Relaxed point defects in NbMg2Au3O6 (C2/m)

Each is one defect in a periodic cell, named by the atoms that it adds and removes. Nearby atoms may have rearranged, and its site needn't be the most stable one. Unless it was free, the lattice is the bulk crystal's, which may come from another functional.

One O vacancy (Au18Mg12Nb6O35, charge +2), loosely relaxed in r2SCAN:
71
Lattice="-7.1807 0 6.1556 -5.3824 9.3059 -0.0017 -8.9664 0 -6.1606" pbc="T T T"
O -9.828 1.446 -5.099
O -12.502 6.137 -5.139
Au -15.199 7.705 -3.151
Au -7.151 0.04 -3.093
Au -7.105 3.068 -3.099
Au -9.852 4.659 -3.089
Au -12.513 6.182 -3.095
Au -9.857 7.881 -3.113
Au -12.567 0.023 -3.025
Au -9.885 1.526 -3.038
Au -12.529 3.097 -3.04
O -1.805 0.026 -1.051
O -15.156 7.591 -1.099
O -7.166 0.002 -1.02
O -15.325 1.551 -1.038
O -12.525 3.036 -0.954
O -7.19 3.124 -1.031
O -15.247 4.608 -1.007
O -4.474 4.637 -1.035
O -9.796 4.716 -1.045
O -17.926 6.209 -0.994
O -12.524 6.174 -1.033
O -7.182 6.198 -1.037
O -9.883 7.806 -1.045
O -12.505 0.091 -0.925
O -4.502 1.546 -0.935
O -9.963 1.551 -0.939
Nb -16.025 9.094 -0.344
Nb -13.452 4.652 -0.169
Nb -5.361 0.05 -0.109
Nb -8.029 4.678 -0.074
Mg -13.592 1.558 -0.022
Mg -10.703 3.23 -0.047
Mg -5.361 6.207 0.039
Mg -8.098 7.763 0.044
Mg -8.085 1.56 0.054
Mg -2.714 1.555 0.119
Mg -16.172 3.082 0.096
Mg -5.383 3.092 0.089
Mg -16.146 6.118 0.122
Mg -10.738 6.233 0.064
Mg -13.368 7.72 0.098
Mg -18.841 7.772 0.093
O -14.442 0.021 1.016
O -6.294 1.487 1.045
O -14.293 3.157 1.014
O -8.956 3.174 1.012
O -17.143 4.624 1.033
O -11.74 4.642 1.001
O -6.347 4.655 1.041
O -14.284 6.1 1.011
O -8.916 6.14 1.041
O -11.602 7.823 1.043
O -6.249 7.819 0.986
O -16.937 7.883 0.977
O -14.518 9.282 0.968
O -3.536 3.213 1.069
O -9.059 9.284 1.077
Au -11.635 1.657 2.849
Au -9.107 0.053 3.033
Au -11.677 4.602 3.044
Au -6.332 1.536 3.072
Au -9.024 3.086 3.059
Au -6.301 4.611 3.095
Au -14.315 6.196 3.061
Au -8.955 6.201 3.098
Au -11.649 7.767 3.081
O -9.01 3.091 5.135
O -11.657 7.778 5.14
Nb -9.885 4.647 6.023
Nb -12.609 9.297 6.023

One O vacancy (Au18Mg12Nb6O35, charge +1, atomic moments summing to 0.8 μB), loosely relaxed in r2SCAN:
71
Lattice="-7.1807 0 6.1556 -5.3824 9.3059 -0.0017 -8.9664 0 -6.1606" pbc="T T T"
O -9.826 1.454 -5.102
O -12.506 6.13 -5.141
Au -7.168 0.03 -3.081
Au -7.133 3.08 -3.095
Au -9.877 4.652 -3.081
Au -12.528 6.187 -3.094
Au -15.217 7.731 -3.128
Au -9.853 7.832 -3.1
Au -12.57 0.026 -3.023
Au -9.888 1.533 -3.029
Au -12.538 3.093 -3.041
O -15.189 7.656 -1.066
O -7.165 0.008 -1.015
O -1.802 0.019 -1.032
O -4.499 1.535 -1
O -15.29 1.553 -1.024
O -7.186 3.105 -1.03
O -15.243 4.628 -1.022
O -4.479 4.643 -1.028
O -9.832 4.69 -1.028
O -17.933 6.206 -1.005
O -12.541 6.19 -1.034
O -7.173 6.214 -1.031
O -9.87 7.788 -1.035
O -12.515 0.083 -0.914
O -9.957 1.559 -0.919
O -12.527 3.047 -0.949
Nb -13.449 4.655 -0.159
Nb -16.053 9.147 -0.246
Nb -5.344 0.067 -0.15
Nb -8.042 4.672 -0.124
Mg -10.723 3.192 0.049
Mg -13.549 1.56 0.057
Mg -8.074 1.557 0.082
Mg -2.711 1.554 0.097
Mg -16.168 3.09 0.085
Mg -5.379 3.09 0.07
Mg -16.145 6.133 0.103
Mg -10.745 6.237 0.074
Mg -5.37 6.208 0.053
Mg -13.374 7.733 0.098
Mg -18.843 7.764 0.092
Mg -8.089 7.763 0.069
O -14.461 -0.001 1.028
O -6.261 1.487 1.04
O -14.32 3.184 1.014
O -8.917 3.189 1.02
O -17.146 4.631 1.032
O -11.753 4.669 1.012
O -6.36 4.652 1.024
O -14.292 6.111 1.01
O -8.911 6.128 1.03
O -16.958 7.829 0.994
O -11.596 7.829 1.035
O -6.242 7.823 1.001
O -14.465 9.272 0.994
O -3.538 3.201 1.056
O -9.058 9.297 1.07
Au -11.63 1.551 2.495
Au -9.066 0.033 3.055
Au -6.298 1.54 3.077
Au -9.006 3.087 3.067
Au -11.686 4.605 3.06
Au -6.307 4.626 3.076
Au -14.323 6.198 3.063
Au -8.958 6.196 3.085
Au -11.645 7.772 3.072
O -8.997 3.092 5.139
O -11.658 7.774 5.138
Nb -7.211 0 6.022
Nb -9.885 4.646 6.018

One Nb vacancy (Au18Mg12Nb5O36, charge -5), loosely relaxed in r2SCAN:
71
Lattice="-7.1807 0 6.1556 -5.3824 9.3059 -0.0017 -8.9664 0 -6.1606" pbc="T T T"
O -12.521 6.133 -5.122
O -9.977 1.742 -5.026
Au -9.876 1.567 -3.078
Au -12.537 3.08 -3.111
Au -7.19 3.094 -3.055
Au -9.852 4.64 -3.075
Au -12.565 6.212 -3.072
Au -15.283 7.693 -3.079
Au -9.858 7.699 -3.074
Au -12.475 9.296 -3.104
O -15.073 1.863 -1.156
O -2.07 0.001 -1.121
O -7.249 6.103 -1.06
O -12.429 0.002 -1.043
O -9.874 1.472 -1.011
O -4.555 1.557 -1.038
O -7.222 3.144 -1.002
O -12.494 3.155 -1.044
O -4.437 4.626 -1.028
O -15.232 4.728 -1.021
O -9.798 4.651 -1.012
O -17.933 6.16 -1.002
O -12.578 6.184 -1.01
O -9.927 7.715 -1.012
O -15.259 7.835 -1.009
O -12.551 9.297 -1.032
Nb -13.487 4.588 -0.106
Nb -10.747 9.298 -0.104
Mg -13.56 1.472 -0.018
Mg -8.069 1.539 -0.019
Mg -2.569 1.489 0.015
Mg -16.164 2.957 0.01
Mg -10.728 3.109 -0.033
Mg -5.39 3.084 -0.017
Nb -2.69 4.65 -0.001
Mg -16.136 6.216 0.002
Mg -10.799 6.19 0.02
Mg -5.361 6.343 -0.027
Mg -18.958 7.812 -0.031
Mg -13.457 7.761 0.007
Mg -7.966 7.828 0.004
Nb -10.78 0.002 0.079
Nb -8.04 4.712 0.094
O -8.98 0.004 1.018
O -6.266 1.463 0.993
O -11.601 1.582 0.994
O -8.95 3.116 0.996
O -3.595 3.138 0.988
O -14.278 3.196 1.047
O -11.729 4.649 1
O -6.294 4.571 1.007
O -17.088 4.675 1.015
O -9.033 6.147 1.03
O -14.305 6.157 0.988
O -16.971 7.746 1.021
O -11.652 7.829 0.993
O -9.101 9.297 1.025
O -6.452 7.437 1.139
O -19.458 9.3 1.106
Au -14.334 6.209 3.042
Au -9.048 0.009 3.09
Au -11.667 1.603 3.056
Au -6.241 1.612 3.063
Au -8.96 3.092 3.058
Au -6.278 4.649 3.073
Au -11.672 4.662 3.063
Au -8.988 6.223 3.098
Au -11.646 7.738 3.059
Au -8.972 9.304 3.07
O -11.55 7.558 5.008
O -9.007 3.169 5.108

One Nb vacancy (Au18Mg12Nb5O36, charge -4, atomic moments summing to 1 μB), loosely relaxed in r2SCAN:
71
Lattice="-7.1807 0 6.1556 -5.3824 9.3059 -0.0017 -8.9664 0 -6.1606" pbc="T T T"
O -12.521 6.133 -5.119
O -9.972 1.732 -5.02
Au -9.884 1.561 -3.078
Au -12.533 3.076 -3.112
Au -7.192 3.089 -3.057
Au -9.851 4.644 -3.075
Au -12.571 6.214 -3.071
Au -15.295 7.688 -3.078
Au -9.862 7.715 -3.073
Au -12.482 9.293 -3.113
O -15.079 1.848 -1.16
O -12.427 0.001 -1.052
O -2.055 0.001 -1.117
O -7.248 6.104 -1.062
O -9.878 1.465 -1.012
O -4.547 1.554 -1.045
O -7.221 3.142 -1.006
O -12.498 3.153 -1.046
O -9.796 4.65 -1.015
O -4.434 4.63 -1.031
O -15.229 4.725 -1.024
O -17.936 6.164 -1.003
O -12.577 6.186 -1.011
O -9.922 7.722 -1.019
O -15.265 7.838 -1.009
O -12.549 9.297 -1.042
Nb -13.485 4.591 -0.103
Nb -10.751 9.301 -0.106
Mg -13.559 1.476 -0.022
Mg -8.069 1.542 -0.019
Mg -2.569 1.493 0.018
Mg -16.163 2.956 0.009
Mg -10.731 3.11 -0.032
Mg -5.388 3.088 -0.019
Nb -2.69 4.65 -0.001
Mg -16.139 6.212 0.005
Mg -10.796 6.191 0.018
Mg -5.363 6.344 -0.027
Mg -18.958 7.807 -0.034
Mg -13.457 7.759 0.007
Mg -7.968 7.825 0.008
Nb -10.775 0 0.084
Nb -8.042 4.71 0.091
O -8.98 0.004 1.027
O -6.26 1.46 0.993
O -11.606 1.577 1.002
O -8.95 3.114 0.998
O -3.592 3.134 0.989
O -14.279 3.195 1.048
O -6.298 4.574 1.01
O -17.091 4.671 1.018
O -11.731 4.651 1.002
O -9.028 6.149 1.031
O -14.306 6.159 0.992
O -16.978 7.748 1.029
O -11.648 7.837 0.995
O -9.102 9.299 1.034
O -6.447 7.452 1.143
O -19.473 9.299 1.102
Au -14.333 6.215 3.043
Au -9.042 0.01 3.098
Au -11.662 1.587 3.056
Au -6.231 1.615 3.061
Au -8.958 3.091 3.058
Au -6.279 4.649 3.073
Au -11.674 4.659 3.063
Au -8.992 6.225 3.099
Au -11.638 7.743 3.061
Au -8.971 9.304 3.07
O -11.554 7.569 5.004
O -9.006 3.17 5.105

One Au vacancy (Au17Mg12Nb6O36, charge -1), relaxed in r2SCAN:
71
Lattice="-7.1807 0 6.1556 -5.3824 9.3059 -0.0017 -8.9664 0 -6.1606" pbc="T T T"
Nb -9.012 0.07 -6.006
O -9.854 1.514 -5.154
O -12.533 6.165 -5.137
Au -12.536 0.014 -3.101
Au -7.195 0.012 -3.069
Au -12.553 3.084 -3.096
Au -7.186 3.082 -3.08
Au -9.867 4.642 -3.08
Au -12.551 6.214 -3.077
Au -15.248 7.757 -3.084
Au -9.869 7.769 -3.124
O -12.529 0.007 -1.054
O -15.269 1.504 -1.012
O -9.873 1.516 -1.012
O -4.508 1.51 -1.031
O -12.582 3.139 -1.043
O -7.195 3.133 -1.024
O -15.213 4.652 -1.021
O -9.817 4.653 -1.03
O -4.437 4.657 -1.025
O -17.965 6.163 -1.028
O -12.582 6.171 -1.016
O -7.203 6.158 -1.028
O -15.247 7.759 -1.035
O -9.902 7.794 -1.047
O -12.513 9.302 -1.02
O -7.115 9.292 -1.031
Nb -10.721 0.065 -0.171
Mg -13.456 1.541 -0.006
Mg -8.083 1.542 0.005
Mg -2.678 1.547 -0.011
Mg -16.156 3.088 0.007
Mg -10.758 3.084 -0.018
Mg -5.378 3.098 -0.003
Nb -13.459 4.644 -0.016
Nb -8.067 4.649 -0.007
Nb -18.838 4.662 -0.007
Mg -16.153 6.229 0.029
Mg -10.763 6.201 -0.007
Mg -5.373 6.234 -0.031
Mg -18.837 7.778 -0.006
Mg -13.456 7.752 0.029
Mg -8.073 7.756 -0.038
Nb -10.763 9.301 -0.009
O -14.387 0.005 1.039
O -11.643 1.497 0.996
O -6.254 1.507 1.023
O -14.326 3.142 1.021
O -8.936 3.148 1.019
O -3.564 3.136 1.013
O -11.707 4.637 1.006
O -17.096 4.651 1.026
O -6.324 4.655 1.015
O -14.321 6.15 1.016
O -8.946 6.169 1.006
O -17.014 7.821 0.99
O -11.622 7.792 1.032
O -6.28 7.766 1.025
O -14.416 9.287 1.016
O -9.017 9.299 1.008
Au -11.66 1.537 3.052
Au -6.277 1.54 3.095
Au -8.974 3.088 3.075
Au -11.657 4.647 3.068
Au -6.286 4.648 3.078
Au -14.348 6.2 3.071
Au -8.97 6.216 3.07
Au -11.659 7.765 3.109
Au -14.352 9.275 3.07
O -9.004 3.151 5.131
O -11.693 7.822 5.154

One interstitial O atom (Au18Mg12Nb6O37, charge -2), relaxed in r2SCAN:
73
Lattice="-7.1807 0 6.1556 -5.3824 9.3059 -0.0017 -8.9664 0 -6.1606" pbc="T T T"
Nb -8.957 0.001 -6.149
Nb -11.691 4.644 -6.049
O -9.831 1.533 -5.159
O -12.571 6.215 -5.175
Au -9.836 1.57 -3.085
Au -12.595 3.072 -3.067
Au -7.235 3.128 -3.128
Au -15.26 4.724 -3.09
Au -9.884 4.671 -3.081
Au -12.597 6.192 -3.127
Au -15.22 7.727 -3.086
Au -17.609 9.299 -3.091
Au -7.139 0.006 -3.039
Au -9.919 7.794 -2.995
O -1.68 0.01 -1.091
O -15.301 1.515 -1.05
O -7.291 3.258 -1.092
O -12.676 6.054 -1.093
O -7.104 0.004 -0.973
O -9.935 1.485 -1.012
O -12.625 3.126 -1.024
O -4.425 4.642 -1.018
O -15.22 4.662 -1.025
O -9.835 4.664 -1.032
O -18 6.145 -1.02
O -7.269 6.163 -1.022
O -15.314 7.808 -1.005
O -17.825 9.301 -1.013
O -4.545 1.483 -0.925
O -9.935 7.841 -0.937
Mg -13.468 1.538 -0.064
Mg -2.7 1.538 -0.065
Mg -8.097 1.566 -0.129
Mg -16.17 3.098 -0.069
Mg -10.804 3.093 -0.083
Mg -5.417 3.111 -0.098
Mg -16.179 6.203 -0.06
Mg -10.793 6.2 -0.104
Mg -5.412 6.221 -0.083
Mg -13.478 7.745 -0.122
Mg -18.848 7.76 -0.073
Mg -8.088 7.772 -0.077
Nb -13.487 4.658 0.092
Nb -8.104 4.653 0.123
Nb -16.166 9.301 0.148
Nb -5.421 0.003 0.395
O -6.437 1.775 0.932
O -11.813 7.534 0.928
O -3.394 0.001 0.97
O -14.378 3.084 0.976
O -9.037 3.133 0.994
O -3.597 3.128 1.041
O -11.721 4.6 0.997
O -17.085 4.65 1.01
O -6.319 4.704 0.993
O -14.406 6.164 1.012
O -8.994 6.192 1.022
O -6.242 7.784 0.997
O -19.76 9.303 1.009
O -14.371 9.303 0.993
O -11.674 1.527 1.065
O -17.059 7.76 1.06
O -5.449 0.001 2.246
Au -8.947 0.002 3.034
Au -11.868 7.419 3.049
Au -6.487 1.883 3.054
Au -9.074 3.123 3.07
Au -11.672 4.571 3.069
Au -14.46 6.196 3.077
Au -9.014 6.22 3.085
Au -11.709 1.521 3.171
O -9.057 3.176 5.142
O -11.706 7.788 5.109

One interstitial O atom (Au18Mg12Nb6O37, charge -1, atomic moments summing to 0.9 μB), relaxed in r2SCAN:
73
Lattice="-7.1807 0 6.1556 -5.3824 9.3059 -0.0017 -8.9664 0 -6.1606" pbc="T T T"
Nb -11.678 4.651 -6.035
O -9.848 1.518 -5.157
O -12.566 6.215 -5.169
Au -9.853 1.544 -3.086
Au -12.574 3.082 -3.07
Au -7.232 3.118 -3.123
Au -15.254 4.736 -3.083
Au -9.873 4.654 -3.086
Au -12.592 6.187 -3.12
Au -15.241 7.739 -3.088
Au -17.706 9.3 -3.064
Au -9.916 7.792 -3.006
Au -12.529 9.304 -3.049
O -1.714 0.01 -1.073
O -15.303 1.523 -1.058
O -7.275 3.253 -1.088
O -12.669 6.051 -1.087
O -7.091 0.002 -0.974
O -9.928 1.476 -1.016
O -12.619 3.139 -1.023
O -15.201 4.658 -1.027
O -9.811 4.652 -1.037
O -4.413 4.657 -1.03
O -17.994 6.14 -1.022
O -7.257 6.168 -1.021
O -15.311 7.815 -1.012
O -9.941 7.856 -0.955
O -17.826 9.303 -1.001
O -4.555 1.469 -0.945
Mg -13.463 1.539 -0.063
Mg -2.72 1.532 -0.055
Mg -8.092 1.574 -0.127
Mg -16.173 3.096 -0.065
Mg -10.789 3.085 -0.081
Mg -5.4 3.125 -0.14
Mg -16.169 6.203 -0.068
Mg -10.778 6.19 -0.146
Mg -5.41 6.229 -0.065
Mg -13.475 7.733 -0.122
Mg -18.845 7.761 -0.07
Mg -8.104 7.786 -0.062
Nb -16.136 0.006 -0.016
Nb -13.474 4.649 0.11
Nb -8.094 4.661 0.122
Nb -16.153 9.298 0.159
Nb -5.462 0.004 0.368
O -6.374 1.777 0.91
O -11.755 7.536 0.908
O -3.517 0.004 1.014
O -14.375 3.087 0.982
O -9.005 3.127 1.007
O -3.592 3.13 1.031
O -11.698 4.603 0.999
O -17.07 4.65 1.008
O -6.309 4.704 1.001
O -14.383 6.175 1.017
O -8.986 6.193 1.019
O -6.257 7.803 1.002
O -19.776 9.305 1.009
O -14.353 9.303 1.001
O -11.664 1.533 1.06
O -17.05 7.757 1.057
O -5.744 0.005 2.331
Au -8.97 -0.001 3.049
Au -6.418 1.939 3.025
Au -11.804 7.379 3.025
Au -9.06 3.116 3.079
Au -11.668 4.565 3.07
Au -14.444 6.192 3.085
Au -8.997 6.214 3.084
Au -11.708 1.513 3.157
O -9.052 3.174 5.137
O -11.712 7.785 5.103

One interstitial Mg atom (Au18Mg13Nb6O36, charge +2), loosely relaxed in r2SCAN:
73
Lattice="-7.1807 0 6.1556 -5.3824 9.3059 -0.0017 -8.9664 0 -6.1606" pbc="T T T"
Nb -8.965 0.013 -6.012
Nb -11.656 4.639 -6.042
O -9.838 1.561 -5.107
O -12.546 6.194 -5.147
Au -12.532 0.055 -3.068
Au -7.046 0.159 -3.137
Au -9.86 1.542 -3.056
Au -12.584 3.063 -3.067
Au -15.223 4.651 -3.055
Au -12.47 6.029 -3.12
Au -15.455 7.743 -3.14
Au -9.878 7.759 -3.066
Au -7.198 3.096 -3.029
Au -9.863 4.597 -3.038
Mg -13.462 7.77 -1.419
O -7.057 0.08 -1.062
O -15.369 7.812 -1.057
O -12.477 0.016 -1.019
O -1.72 0.035 -0.967
O -15.317 1.482 -1.017
O -9.901 1.461 -1.011
O -4.51 1.507 -1.008
O -12.605 3.156 -1.012
O -7.231 3.19 -0.975
O -9.763 4.649 -0.987
O -15.145 4.668 -1.008
O -4.394 4.655 -1.016
O -17.971 6.13 -1.002
O -12.56 6.086 -1.045
O -7.234 6.111 -0.953
O -9.925 7.836 -1.019
Mg -13.475 1.549 -0.077
Mg -10.76 3.109 -0.061
Mg -5.383 6.196 -0.055
Mg -8.078 7.749 -0.069
Mg -8.072 1.553 -0.036
Mg -2.673 1.574 -0.009
Mg -16.151 3.107 -0.045
Mg -5.39 3.116 -0.046
Mg -16.15 6.198 -0.028
Mg -10.759 6.206 -0.047
Mg -18.825 7.745 -0.024
Nb -10.809 0.032 0.105
Nb -5.331 0.038 0.098
Nb -13.458 4.595 0.119
Nb -8.083 4.637 0.225
O -14.336 0.028 1.001
O -3.592 0.014 1.036
O -6.278 1.518 1.038
O -11.666 1.56 1.028
O -14.341 3.095 1.047
O -8.996 3.081 1.049
O -3.587 3.105 1.036
O -11.696 4.675 1.033
O -17.01 7.774 1.034
O -6.291 7.757 0.995
O -9.024 0.061 1.084
O -17.069 4.635 1.051
O -6.275 4.646 1.053
O -14.395 6.115 1.103
O -8.977 6.212 1.051
O -11.563 7.777 1.085
Mg -13.446 7.746 1.572
Au -6.306 1.546 3.098
Au -11.665 1.623 3.092
Au -8.989 3.15 3.104
Au -11.66 4.675 3.094
Au -8.973 6.16 3.112
Au -9.059 0.205 3.181
Au -14.484 6.018 3.194
Au -11.437 7.776 3.19
O -9.007 3.183 5.147
O -11.684 7.834 5.194

One interstitial Nb atom (Au18Mg12Nb7O36, charge +5), loosely relaxed in r2SCAN:
73
Lattice="-7.1807 0 6.1556 -5.3824 9.3059 -0.0017 -8.9664 0 -6.1606" pbc="T T T"
O -9.774 1.47 -5.059
O -12.511 6.083 -5.116
Au -7.042 0.236 -3.15
Au -12.528 3.037 -3.121
Au -12.434 5.953 -3.105
Au -15.53 7.768 -3.138
Au -9.897 7.794 -3.059
Au -9.812 1.498 -3.024
Au -7.153 3.152 -3.039
Au -9.866 4.588 -3.038
Au -15.229 4.678 -2.996
Mg -13.454 7.776 -1.678
O -4.445 1.654 -1.071
O -12.526 3.008 -1.057
O -18.004 9.297 -1.068
O -7.12 0.056 -1.035
O -1.821 0.053 -0.957
O -9.824 1.475 -0.973
O -15.293 1.556 -1.023
O -7.191 3.192 -0.983
O -9.785 4.608 -0.982
O -4.472 4.685 -1.029
O -17.945 6.223 -0.982
O -12.572 6.178 -0.98
O -15.277 7.753 -0.992
O -9.94 7.775 -0.997
O -15.21 4.701 -0.943
O -7.228 6.161 -0.929
Nb -10.914 0.007 -0.21
Nb -5.274 0.157 -0.226
Nb -13.395 4.492 -0.204
Mg -8.032 1.584 0.007
Mg -10.743 6.163 -0.008
Mg -8.102 7.751 0.049
Mg -13.502 1.527 0.052
Mg -16.145 3.122 0.134
Mg -10.717 3.07 0.062
Mg -5.379 3.168 0.078
Nb -8.08 4.633 0.139
Mg -16.195 6.188 0.083
Mg -5.391 6.208 0.096
Mg -2.633 1.599 0.158
Mg -18.867 7.721 0.169
O -14.421 0.024 1.015
O -3.719 0.025 1.011
O -11.612 1.449 0.994
O -6.213 1.439 1.016
O -14.26 3.193 1.049
O -3.551 3.182 1.017
O -11.796 4.651 1.016
O -6.279 7.843 1.014
O -16.957 7.879 1.049
O -9.021 0.047 1.123
O -8.939 3.099 1.099
O -17.153 4.652 1.074
O -6.333 4.661 1.118
O -8.993 6.164 1.084
O -11.583 7.774 1.125
O -14.397 6.085 1.17
Nb -13.458 7.728 1.484
Au -3.657 0.059 3.044
Au -11.613 1.64 3.025
Au -6.276 1.559 3.073
Au -8.94 3.132 3.146
Au -11.703 4.668 3.07
Au -8.986 6.155 3.133
Au -9.104 0.232 3.191
Au -14.513 6.005 3.235
Au -11.413 7.741 3.211
O -8.932 3.103 5.184
O -11.661 7.767 5.217
Nb -9.875 4.644 6.01
Nb -7.198 0.025 6.083

One interstitial Nb atom (Au18Mg12Nb7O36, charge +4, atomic moments summing to 0.9 μB), loosely relaxed in r2SCAN:
73
Lattice="-7.1807 0 6.1556 -5.3824 9.3059 -0.0017 -8.9664 0 -6.1606" pbc="T T T"
O -9.77 1.476 -5.066
O -12.514 6.093 -5.134
Au -15.464 7.771 -3.153
Au -7.081 0.173 -3.144
Au -12.534 3.05 -3.117
Au -9.891 4.581 -3.051
Au -12.449 6 -3.133
Au -9.872 7.793 -3.062
Au -9.818 1.51 -3.029
Au -7.156 3.108 -3.044
Au -15.231 4.667 -3.004
Mg -13.463 7.749 -1.468
O -12.625 0.002 -1.054
O -7.103 0.084 -1.06
O -4.444 1.648 -1.056
O -12.531 3.008 -1.05
O -15.366 7.752 -1.054
O -9.829 1.491 -0.972
O -15.286 1.566 -1.02
O -7.185 3.166 -0.983
O -9.798 4.602 -0.989
O -4.484 4.68 -1.026
O -12.513 6.104 -1.048
O -17.947 6.228 -0.987
O -9.917 7.769 -0.998
O -1.831 0.058 -0.935
O -15.215 4.701 -0.948
O -7.22 6.167 -0.919
Nb -10.907 0.02 -0.204
Nb -5.272 0.138 -0.221
Nb -13.402 4.498 -0.203
Mg -8.039 1.578 0.027
Mg -10.741 6.164 0.004
Mg -13.506 1.529 0.065
Mg -16.148 3.123 0.134
Mg -10.722 3.079 0.078
Mg -5.381 3.156 0.091
Nb -8.074 4.635 0.082
Mg -16.19 6.2 0.083
Mg -5.393 6.206 0.098
Mg -8.096 7.748 0.067
Mg -2.634 1.601 0.169
Mg -18.866 7.731 0.163
O -14.431 0.021 1.018
O -3.712 0.026 1.019
O -6.217 1.427 1.018
O -11.629 1.46 0.999
O -14.268 3.19 1.046
O -3.549 3.191 1.018
O -11.798 4.654 1.019
O -6.27 7.839 1.01
O -16.957 7.881 1.045
O -9.033 0.053 1.102
O -8.937 3.118 1.097
O -6.342 4.647 1.112
O -17.158 4.66 1.06
O -14.37 6.117 1.125
O -8.984 6.15 1.08
O -11.57 7.779 1.09
Nb -13.439 7.756 1.562
Au -11.651 1.647 3.034
Au -3.63 0.069 3.052
Au -6.28 1.54 3.076
Au -8.943 3.151 3.139
Au -11.713 4.678 3.071
Au -8.957 6.152 3.125
Au -9.142 0.281 3.204
Au -14.535 5.956 3.223
Au -11.336 7.734 3.213
O -8.934 3.103 5.18
O -11.658 7.766 5.225
Nb -9.877 4.651 5.992
Nb -7.199 0.022 6.051

One interstitial Au atom (Au19Mg12Nb6O36, charge +3), loosely relaxed in r2SCAN:
73
Lattice="-7.1807 0 6.1556 -5.3824 9.3059 -0.0017 -8.9664 0 -6.1606" pbc="T T T"
Nb -11.656 4.648 -6.108
Nb -14.281 9.305 -6.064
O -12.629 6.122 -5.168
O -9.8 1.533 -5.142
Au -12.458 0.022 -3.08
Au -7.108 0.04 -3.072
Au -9.815 1.56 -3.089
Au -12.525 3.043 -3.094
Au -7.181 3.1 -3.09
Au -9.848 4.603 -3.08
Au -13.07 5.925 -3.147
Au -15.25 7.825 -3.103
Au -10.918 7.096 -2.772
O -7.019 0.016 -1.057
O -9.872 1.495 -1.056
O -4.49 1.473 -1.055
O -4.422 4.628 -1.064
O -9.793 4.658 -1.053
O -12.747 6.077 -1.084
O -7.189 6.142 -1.07
O -12.419 0.04 -1.038
O -15.21 1.49 -1.043
O -12.583 3.169 -1.047
O -7.179 3.186 -1.049
O -15.227 4.626 -1.04
O -17.997 6.125 -1.05
O -9.84 7.844 -0.95
O -15.229 7.852 -1.048
Mg -13.402 1.546 -0.051
Mg -8.019 1.578 -0.108
Mg -2.642 1.558 -0.077
Mg -16.142 3.085 -0.066
Mg -10.748 3.094 -0.081
Mg -5.353 3.093 -0.068
Mg -16.14 6.204 -0.097
Mg -5.375 6.205 -0.115
Mg -18.811 7.764 -0.081
Mg -13.426 7.766 -0.075
Mg -8.014 7.773 -0.082
Mg -10.735 6.191 0.015
Nb -13.465 4.614 0.089
Nb -8.057 4.655 0.065
Nb -16.091 9.294 0.104
Nb -10.695 9.296 0.126
O -17.028 7.758 0.883
O -14.321 0.001 1.045
O -3.534 0.021 1.023
O -8.841 0.098 0.983
O -11.607 1.55 1.03
O -6.19 1.554 1.035
O -14.346 3.094 1.014
O -8.951 3.147 1.002
O -3.539 3.104 1.008
O -17.096 4.64 1.04
O -6.323 4.636 1.033
O -11.693 4.656 1.008
O -14.338 6.175 1.021
O -8.918 6.182 1.012
O -11.648 7.752 0.995
O -6.247 7.789 0.99
Au -15.989 8.31 2.86
Au -8.482 0.293 3.031
Au -11.643 1.564 3.07
Au -6.104 1.586 3.086
Au -9.001 3.173 3.053
Au -11.673 4.627 3.059
Au -6.419 4.584 3.084
Au -14.3 6.132 3.059
Au -8.971 6.23 3.067
Au -11.609 7.724 3.061
O -8.772 0.072 5.078
O -9.001 3.175 5.096
O -11.657 7.831 5.111

One interstitial Au atom (Au19Mg12Nb6O36, charge +1), loosely relaxed in r2SCAN:
73
Lattice="-7.1807 0 6.1556 -5.3824 9.3059 -0.0017 -8.9664 0 -6.1606" pbc="T T T"
O -9.879 1.402 -5.184
O -12.504 6.068 -5.202
Au -12.093 3.347 -3.244
Au -15.3 7.738 -3.164
Au -10.01 7.714 -3.155
Au -9.85 1.46 -3.14
Au -7.137 3.085 -3.109
Au -9.746 4.722 -3.146
Au -12.57 6.214 -3.15
Au -12.672 9.222 -3.114
Au -14.195 2.215 -2.535
O -9.887 1.533 -1.071
O -4.49 1.532 -1.072
O -7.185 3.097 -1.06
O -12.372 3.316 -1.145
O -4.491 4.621 -1.054
O -9.81 4.669 -1.079
O -17.927 6.217 -1.084
O -12.601 6.215 -1.077
O -7.174 6.161 -1.06
O -15.299 7.738 -1.094
O -9.923 7.736 -1.098
O -7.301 9.223 -1.064
O -12.61 9.258 -1.065
O -15.232 4.66 -1.029
O -18.015 9.291 -1.041
O -15.243 1.538 -0.831
Nb -5.423 0.004 -0.17
Nb -16.198 9.284 -0.25
Nb -8.058 4.633 -0.147
Nb -13.428 4.658 -0.146
Mg -8.109 1.523 -0.028
Mg -2.718 1.514 0.025
Mg -10.743 3.098 0.048
Mg -16.143 6.203 0.045
Mg -10.773 6.196 -0.014
Mg -18.882 7.715 0.035
Mg -13.485 7.739 0.024
Mg -8.131 7.714 0.037
Mg -16.157 3.083 0.117
Mg -5.374 3.083 0.066
Mg -5.386 6.178 0.052
Mg -13.52 1.428 0.292
O -6.271 1.453 0.88
O -3.481 3.174 0.924
O -6.281 7.802 0.949
O -11.64 1.479 0.963
O -8.927 3.144 0.982
O -14.259 3.18 0.998
O -6.368 4.642 1.017
O -17.126 4.657 0.967
O -11.734 4.66 1.002
O -14.302 6.141 0.991
O -8.952 6.102 0.979
O -17.057 7.819 0.958
O -11.63 7.79 0.968
O -19.917 9.167 1.01
O -14.575 9.228 0.98
O -9.124 9.268 0.997
Au -7.179 0.86 2.817
Au -11.698 1.573 3.02
Au -8.955 3.099 3.031
Au -11.662 4.637 3.045
Au -14.318 6.15 3.037
Au -8.96 6.177 3.02
Au -11.624 7.609 3.017
Au -14.806 9.077 3.045
Au -9.033 9.25 3.044
Au -6.321 4.719 3.065
O -8.939 3.076 5.085
O -11.691 7.695 5.08
Nb -9.853 4.651 5.886
Nb -12.639 9.256 5.893
